Relaxed structures: La3PtSi3

One point defect at a time was put into La3PtSi3: Si vacancy (next to 2 Si); Pt interstitial; Kr interstitial. The perfect cell has 28 atoms. Its lattice was held, and the atoms relaxed.

La3PtSi3 (P-1), relaxed in r2SCAN:
{"group": "P-1", "cell": {"a": 4.416, "b": 6.094, "c": 13.589, "alpha": 89.65, "beta": 80.65, "gamma": 68.75}, "sites": [["La", "2i", 0.0185, 0.7359, 0.2269], ["La", "2i", 0.1846, 0.7078, 0.9229], ["La", "2i", 0.358, 0.6695, 0.6148], ["Pt", "2i", 0.3552, 0.9031, 0.3865], ["Si", "2i", 0.1334, 0.1926, 0.5402], ["Si", "2i", 0.316, 0.1377, 0.2302], ["Si", "2i", 0.4774, 0.1188, 0.9262]]}

La3PtSi3 (P-1), relaxed in PBEsol:
{"group": "P-1", "cell": {"a": 4.357, "b": 6.001, "c": 13.43, "alpha": 89.8, "beta": 80.66, "gamma": 68.71}, "sites": [["La", "2i", 0.0224, 0.7297, 0.2255], ["La", "2i", 0.1859, 0.7066, 0.9219], ["La", "2i", 0.3582, 0.6671, 0.616], ["Pt", "2i", 0.3554, 0.903, 0.386], ["Si", "2i", 0.1303, 0.1999, 0.5399], ["Si", "2i", 0.3161, 0.1372, 0.2306], ["Si", "2i", 0.476, 0.1216, 0.9265]]}

A neutral Si vacancy (next to 2 Si) in La3PtSi3 (P-1), 28-atom cell, relaxed in r2SCAN:
27
Lattice="5.6792 2.2082 0.0795 -5.6792 6.6247 -0.0795 0.5808 -2.2082 13.396" pbc="T T T"
La -1.6 4.351 0.987
Si 0.689 6.624 0.982
Si 0.724 2.194 1.113
La 4.071 2.278 1.112
La -4.009 6.6 2.951
Si -0.614 2.196 3.141
La 1.618 4.426 3.069
Si -0.691 6.635 3.05
La -1.692 4.42 5.114
Pt 0.774 2.208 5.246
La 4.033 2.195 5.231
Pt 0.744 6.612 5.172
Si 1.414 -0.014 6.124
Si 1.296 4.423 6.192
Si -0.758 6.598 7.222
Si -0.81 2.239 7.284
Pt -0.145 0.001 8.133
La 2.271 2.236 8.249
La -3.377 4.396 8.171
Pt -0.174 4.425 8.239
Si 1.403 -0.001 10.167
Si 1.208 4.422 10.342
La 4.676 0.108 10.387
La -0.98 2.109 10.396
La -3.525 4.489 12.294
La 1.949 2.112 12.372
Si -0.209 4.464 12.401

A neutral Si vacancy (next to 2 Si) in La3PtSi3 (P-1), 28-atom cell, relaxed in PBEsol:
27
Lattice="5.5906 2.1785 0.0874 -5.5906 6.5355 -0.0874 0.5927 -2.1785 13.2384" pbc="T T T"
La -1.569 4.296 0.978
Si 0.715 6.533 0.97
Si 0.727 2.17 1.07
La 4.014 2.245 1.103
La -3.913 6.518 2.896
La 1.636 4.366 3.021
Si -0.665 6.545 3.016
Si -0.6 2.169 3.097
La -1.677 4.362 5.037
Pt 0.729 6.529 5.114
Pt 0.762 2.176 5.179
La 3.954 2.167 5.154
Si 1.437 -0.014 6.064
Si 1.319 4.365 6.124
Si -0.799 6.512 7.141
Si -0.826 2.205 7.187
Pt -0.132 -0.001 8.048
La -3.31 4.331 8.086
La 2.262 2.211 8.172
Pt -0.168 4.364 8.151
Si 1.367 0.003 10.062
Si 1.217 4.359 10.216
La 4.594 0.098 10.309
La -0.989 2.088 10.28
La -3.443 4.421 12.13
La 1.971 2.091 12.219
Si -0.185 4.39 12.257

A neutral Pt interstitial in La3PtSi3 (P-1), 28-atom cell, relaxed in r2SCAN:
29
Lattice="5.6792 2.2082 0.0795 -5.6792 6.6247 -0.0795 0.5808 -2.2082 13.396" pbc="T T T"
La -1.683 4.448 0.536
Si 0.853 2.218 1.034
Si 0.743 6.627 0.989
La 4.144 2.229 1.116
La -3.921 6.526 3.026
Si -0.469 2.131 3.132
Pt -1.454 4.336 3.117
La 1.723 4.524 3.106
Si -0.616 6.65 3.129
Pt 0.848 2.22 5.244
La 4.057 2.235 5.27
Pt 0.674 6.632 5.294
La -1.768 4.424 5.701
Si 1.395 0.003 6.218
Si 1.384 4.429 6.239
Si -0.584 2.173 7.306
Si -0.71 6.698 7.381
Pt -0.032 0.024 8.295
La 2.397 2.239 8.315
La -3.401 4.419 8.307
Pt -0.028 4.425 8.336
Si 1.407 0.006 10.358
La -0.877 2.233 10.355
Si 1.429 4.442 10.379
La 4.728 0.014 10.477
La -3.366 4.45 12.324
Si 0.037 -0.041 12.386
La 2.299 2.207 12.392
Si 0.02 4.502 12.36

A neutral Pt interstitial in La3PtSi3 (P-1), 28-atom cell, relaxed in PBEsol:
29
Lattice="5.5906 2.1785 0.0874 -5.5906 6.5355 -0.0874 0.5927 -2.1785 13.2384" pbc="T T T"
La -1.662 4.385 0.491
Si 0.816 2.19 1.02
Si 0.739 6.535 0.985
La 4.054 2.198 1.115
La -3.853 6.463 2.958
Si -0.498 2.09 3.1
Pt -1.476 4.294 3.057
La 1.692 4.44 3.051
Si -0.603 6.582 3.098
Pt 0.822 2.192 5.184
La 3.981 2.201 5.219
Pt 0.695 6.544 5.226
La -1.723 4.363 5.629
Si 1.43 0.009 6.144
Si 1.413 4.368 6.17
Si -0.598 2.145 7.243
Si -0.699 6.601 7.292
Pt -0.003 0.015 8.203
La 2.396 2.213 8.235
La -3.294 4.353 8.204
Pt -0.001 4.371 8.249
Si 1.419 0.001 10.232
La -0.853 2.2 10.26
Si 1.453 4.385 10.262
La 4.651 0.012 10.367
Si 0.04 -0.067 12.229
La 2.29 2.17 12.248
La -3.275 4.395 12.178
Si 0.036 4.465 12.213

A neutral Kr interstitial in La3PtSi3 (P-1), 28-atom cell, relaxed in r2SCAN:
29
Lattice="5.6792 2.2082 0.0795 -5.6792 6.6247 -0.0795 0.5808 -2.2082 13.396" pbc="T T T"
Si 0.743 2.133 1.009
Kr 3.018 4.435 1.025
La -1.331 4.658 1.007
Si 0.939 6.715 0.963
La 4.25 1.967 1.101
La -3.99 6.61 2.997
Si -0.595 2.126 3.217
Si -0.641 6.68 3.182
La 1.419 4.42 3.266
La -1.739 4.378 5.111
La 3.971 2.224 5.237
Pt 0.742 2.189 5.287
Pt 0.712 6.637 5.272
Si 1.351 -0.009 6.203
Si 1.273 4.419 6.266
Si -0.855 6.613 7.236
Si -0.839 2.215 7.256
La -3.454 4.409 8.149
Pt -0.266 -0.007 8.194
La 2.205 2.217 8.245
Pt -0.283 4.422 8.224
Si 1.239 -0.03 10.188
Si 1.197 4.457 10.226
La 4.59 0.026 10.411
La -1.094 2.188 10.361
La 2.055 2.213 12.116
Si 0.002 -0.045 12.235
La -3.412 4.434 12.257
Si -0.07 4.467 12.294

A neutral Kr interstitial in La3PtSi3 (P-1), 28-atom cell, relaxed in PBEsol:
29
Lattice="5.5906 2.1785 0.0874 -5.5906 6.5355 -0.0874 0.5927 -2.1785 13.2384" pbc="T T T"
Si 0.753 2.103 0.991
Kr 2.962 4.384 1.011
La -1.288 4.594 1.001
Si 0.948 6.637 0.956
La 4.183 1.947 1.102
La -3.894 6.536 2.952
Si -0.607 6.602 3.143
Si -0.611 2.091 3.16
La 1.416 4.348 3.237
La -1.717 4.326 5.025
Pt 0.721 2.158 5.22
La 3.896 2.192 5.171
Pt 0.711 6.546 5.214
Si 1.386 -0.007 6.134
Si 1.304 4.355 6.209
Si -0.887 6.521 7.145
Si -0.874 2.185 7.167
Pt -0.255 -0.01 8.092
La -3.378 4.347 8.055
Pt -0.274 4.36 8.136
La 2.189 2.184 8.167
Si 1.225 -0.039 10.061
Si 1.21 4.402 10.098
La 4.502 0.019 10.312
La -1.078 2.161 10.261
La 2.058 2.171 11.956
Si 0.001 -0.055 12.109
La -3.316 4.381 12.08
Si -0.029 4.413 12.158
